Relaxed structures: Zr5Si4

Biaxial strain was applied to Zr5Si4 in the (0001) plane. Positive strain is tensile. The atoms and the rest of the lattice relaxed, so that the only stress is the imposed one.

Zr5Si4 (R-3m), relaxed in SG4 (VASP):
{"group": "R-3m", "cell": {"a": 3.946, "c": 39.324}, "sites": [["Si", "6c", 0, 0, 0.1091], ["Si", "6c", 0, 0, 0.2972], ["Zr", "3a", 0, 0, 0], ["Zr", "6c", 0, 0, 0.1927], ["Zr", "6c", 0, 0, 0.4048]]}

Zr5Si4 (R-3m), +0.75% biaxial strain in the (0001) plane, relaxed in r2SCAN (VASP):
{"group": "R-3m", "cell": {"a": 3.991, "c": 39.889}, "sites": [["Si", "6c", 0, 0, 0.11], ["Si", "6c", 0, 0, 0.2969], ["Zr", "3a", 0, 0, 0], ["Zr", "6c", 0, 0, 0.1926], ["Zr", "6c", 0, 0, 0.4051]]}

Zr5Si4 (R-3m), +0.75% biaxial strain in the (0001) plane, relaxed in PBEsol (Quantum ESPRESSO):
{"group": "R-3m", "cell": {"a": 3.969, "c": 38.983}, "sites": [["Si", "6c", 0, 0, 0.1095], ["Si", "6c", 0, 0, 0.2972], ["Zr", "3a", 0, 0, 0], ["Zr", "6c", 0, 0, 0.1927], ["Zr", "6c", 0, 0, 0.4049]]}

Zr5Si4 (R-3m), +0.75% biaxial strain in the (0001) plane, relaxed in SG4 (VASP):
{"group": "R-3m", "cell": {"a": 3.976, "c": 38.832}, "sites": [["Si", "6c", 0, 0, 0.1092], ["Si", "6c", 0, 0, 0.2972], ["Zr", "3a", 0, 0, 0], ["Zr", "6c", 0, 0, 0.1929], ["Zr", "6c", 0, 0, 0.4048]]}

Zr5Si4 (R-3m), +1.5% biaxial strain in the (0001) plane, relaxed in r2SCAN (VASP):
{"group": "R-3m", "cell": {"a": 4.021, "c": 39.454}, "sites": [["Si", "6c", 0, 0, 0.1102], ["Si", "6c", 0, 0, 0.2969], ["Zr", "3a", 0, 0, 0], ["Zr", "6c", 0, 0, 0.1927], ["Zr", "6c", 0, 0, 0.4052]]}

Zr5Si4 (R-3m), +1.5% biaxial strain in the (0001) plane, relaxed in PBEsol (Quantum ESPRESSO):
{"group": "R-3m", "cell": {"a": 3.998, "c": 38.484}, "sites": [["Si", "6c", 0, 0, 0.1096], ["Si", "6c", 0, 0, 0.2972], ["Zr", "3a", 0, 0, 0], ["Zr", "6c", 0, 0, 0.1929], ["Zr", "6c", 0, 0, 0.4049]]}

Zr5Si4 (R-3m), +1.5% biaxial strain in the (0001) plane, relaxed in SG4 (VASP):
{"group": "R-3m", "cell": {"a": 4.006, "c": 38.311}, "sites": [["Si", "6c", 0, 0, 0.1093], ["Si", "6c", 0, 0, 0.2973], ["Zr", "3a", 0, 0, 0], ["Zr", "6c", 0, 0, 0.1931], ["Zr", "6c", 0, 0, 0.4048]]}

Zr5Si4 (R-3m), +2.25% biaxial strain in the (0001) plane, relaxed in r2SCAN (VASP):
{"group": "R-3m", "cell": {"a": 4.05, "c": 38.977}, "sites": [["Si", "6c", 0, 0, 0.1103], ["Si", "6c", 0, 0, 0.2969], ["Zr", "3a", 0, 0, 0], ["Zr", "6c", 0, 0, 0.1929], ["Zr", "6c", 0, 0, 0.4052]]}

Zr5Si4 (R-3m), +2.25% biaxial strain in the (0001) plane, relaxed in PBEsol (Quantum ESPRESSO):
{"group": "R-3m", "cell": {"a": 4.028, "c": 37.986}, "sites": [["Si", "6c", 0, 0, 0.1096], ["Si", "6c", 0, 0, 0.2972], ["Zr", "3a", 0, 0, 0], ["Zr", "6c", 0, 0, 0.1931], ["Zr", "6c", 0, 0, 0.4049]]}

Zr5Si4 (R-3m), +2.25% biaxial strain in the (0001) plane, relaxed in SG4 (VASP):
{"group": "R-3m", "cell": {"a": 4.035, "c": 37.807}, "sites": [["Si", "6c", 0, 0, 0.1094], ["Si", "6c", 0, 0, 0.2973], ["Zr", "3a", 0, 0, 0], ["Zr", "6c", 0, 0, 0.1934], ["Zr", "6c", 0, 0, 0.4048]]}

Zr5Si4 (R-3m), +2.25% biaxial strain in the (0001) plane, other dimensions held, relaxed in r2SCAN (VASP):
{"group": "R-3m", "cell": {"a": 4.05, "c": 40.314}, "sites": [["Si", "6c", 0, 0, 0.1103], ["Si", "6c", 0, 0, 0.2968], ["Zr", "3a", 0, 0, 0], ["Zr", "6c", 0, 0, 0.1928], ["Zr", "6c", 0, 0, 0.4051]]}

Zr5Si4 (R-3m), +2.25% biaxial strain in the (0001) plane, other dimensions held, relaxed in PBEsol (Quantum ESPRESSO):
{"group": "R-3m", "cell": {"a": 4.028, "c": 39.444}, "sites": [["Si", "6c", 0, 0, 0.1097], ["Si", "6c", 0, 0, 0.2971], ["Zr", "3a", 0, 0, 0], ["Zr", "6c", 0, 0, 0.1929], ["Zr", "6c", 0, 0, 0.4049]]}

Zr5Si4 (R-3m), +2.25% biaxial strain in the (0001) plane, other dimensions held, relaxed in SG4 (VASP):
{"group": "R-3m", "cell": {"a": 4.035, "c": 39.31}, "sites": [["Si", "6c", 0, 0, 0.1094], ["Si", "6c", 0, 0, 0.2972], ["Zr", "3a", 0, 0, 0], ["Zr", "6c", 0, 0, 0.1932], ["Zr", "6c", 0, 0, 0.4048]]}
